Relaxed structures: R-3m HgIn(01-12) on Fm-3m Cu(110)

3 cells of HgIn(01-12) on 6 of Cu(110), with [2-201] along [1-1-1]; the film is strained by +4.8% and −2.7% in the plane and −1.1% along its normal. The learned potential PET-MAD placed the film on the substrate, for up to three pairs of terminations. DFT then relaxed up to 6 Å on each side of the interface, with the rest of the substrate held and the rest of the film rigid, and the same atoms of each slab alone.

The interface (60 Cu, 15 Hg and 15 In atoms), relaxed in r2SCAN+rVV10:
90
Lattice="5.0479 3.5694 0 -5.0479 7.1388 0 0 0 38.4" pbc="T T F"
Cu -1.258 1.783 6.979
Cu 1.266 1.783 6.979
Cu -3.782 5.352 6.979
Cu -1.258 5.352 6.979
Cu 1.266 5.352 6.979
Cu -1.258 8.921 6.979
Cu -2.52 3.568 8.114
Cu 0.004 3.568 8.114
Cu 2.528 3.568 8.114
Cu -5.044 7.137 8.114
Cu -2.52 7.137 8.114
Cu 0.004 7.137 8.114
Cu -1.257 1.785 9.411
Cu 1.267 1.785 9.411
Cu -3.781 5.354 9.411
Cu -1.257 5.354 9.411
Cu 1.267 5.354 9.411
Cu -1.257 8.924 9.411
Cu 0.001 0 10.646
Cu -2.523 3.569 10.646
Cu 0.001 3.569 10.646
Cu 2.525 3.569 10.646
Cu -2.523 7.139 10.646
Cu 0.001 7.139 10.646
Cu -1.262 1.785 11.885
Cu 1.262 1.785 11.885
Cu -3.786 5.354 11.885
Cu -1.262 5.354 11.885
Cu 1.262 5.354 11.885
Cu -1.262 8.924 11.885
Cu -2.525 3.57 13.144
Cu -0.002 3.569 13.143
Cu 2.522 3.57 13.144
Cu 5.046 3.568 13.143
Cu -2.525 7.139 13.144
Cu 0.001 7.137 13.143
Cu 1.259 1.782 14.393
Cu -1.264 5.354 14.391
Cu 1.26 5.352 14.396
Cu 3.783 5.353 14.389
Cu -1.262 8.922 14.388
Cu 1.259 8.926 14.397
Cu -2.524 3.57 15.647
Cu -0.006 3.566 15.644
Cu 2.522 3.561 15.646
Cu 5.039 3.571 15.648
Cu -2.521 7.14 15.647
Cu -0.003 7.139 15.646
Cu 1.259 1.777 16.898
Cu 1.26 5.346 16.907
Cu -3.785 5.359 16.908
Cu -1.265 5.358 16.907
Cu 3.774 5.351 16.906
Cu -1.26 8.927 16.909
Cu -2.524 3.577 18.122
Cu -0.021 3.56 18.104
Cu 2.524 3.564 18.126
Cu 5.036 3.568 18.128
Cu -2.511 7.148 18.128
Cu -0.001 7.137 18.119
Hg 1.226 1.754 19.802
In 1.262 5.336 19.781
In -3.754 5.354 19.8
In 3.764 3.405 20.444
Hg -1.242 3.476 20.444
Hg -1.239 7.092 20.454
In 1.147 2.426 22.75
Hg 0.486 5.416 22.768
Hg -2.785 6.755 22.937
In -0.192 8.576 22.876
In -2.239 3.748 23.073
Hg 3.657 4.317 23.096
In -1.181 1.788 25.749
Hg 1.343 3.573 25.749
Hg -2.023 4.763 25.749
In 0.501 6.548 25.749
In -2.864 7.737 25.749
Hg -0.34 9.522 25.749
In 1.723 4.609 28.492
In -1.642 5.798 28.492
In 0.041 10.557 28.492
Hg -0.824 2.792 28.561
Hg 0.859 7.552 28.561
Hg -2.506 8.741 28.561
In 3.067 3.053 31.194
In -0.299 4.242 31.194
In -3.664 5.432 31.194
Hg 0.544 1.271 31.49
Hg 2.227 6.03 31.49
Hg -1.138 7.22 31.49

The strained slab of R-3m HgIn(01-12) alone (15 Hg and 15 In atoms), relaxed in r2SCAN+rVV10:
30
Lattice="5.0479 3.5694 0 -5.0479 7.1388 0 0 0 25.6" pbc="T T F"
Hg 0.705 0.97 7.062
Hg 2.348 5.719 7.059
Hg -0.988 6.916 7.06
In 3.251 2.759 7.369
In -0.143 3.93 7.374
In -3.487 5.134 7.373
In 1.261 2.43 10.02
In -2.108 3.618 10.023
Hg 3.787 4.231 9.959
Hg 0.418 5.42 9.959
Hg -2.953 6.607 9.964
In -0.43 8.374 10.022
In -0.945 1.657 12.796
Hg 1.579 3.441 12.796
Hg -1.786 4.631 12.796
In 0.738 6.416 12.796
In -2.628 7.606 12.796
Hg -0.104 9.39 12.796
In 1.96 4.477 15.539
In -1.405 5.667 15.539
In -4.771 6.857 15.539
Hg -0.587 2.661 15.608
Hg 1.095 7.42 15.608
Hg -2.27 8.61 15.608
In 3.303 2.921 18.241
In -0.062 4.111 18.241
In -3.427 5.301 18.241
Hg 0.781 1.139 18.537
Hg 2.463 5.898 18.537
Hg -0.902 7.088 18.537
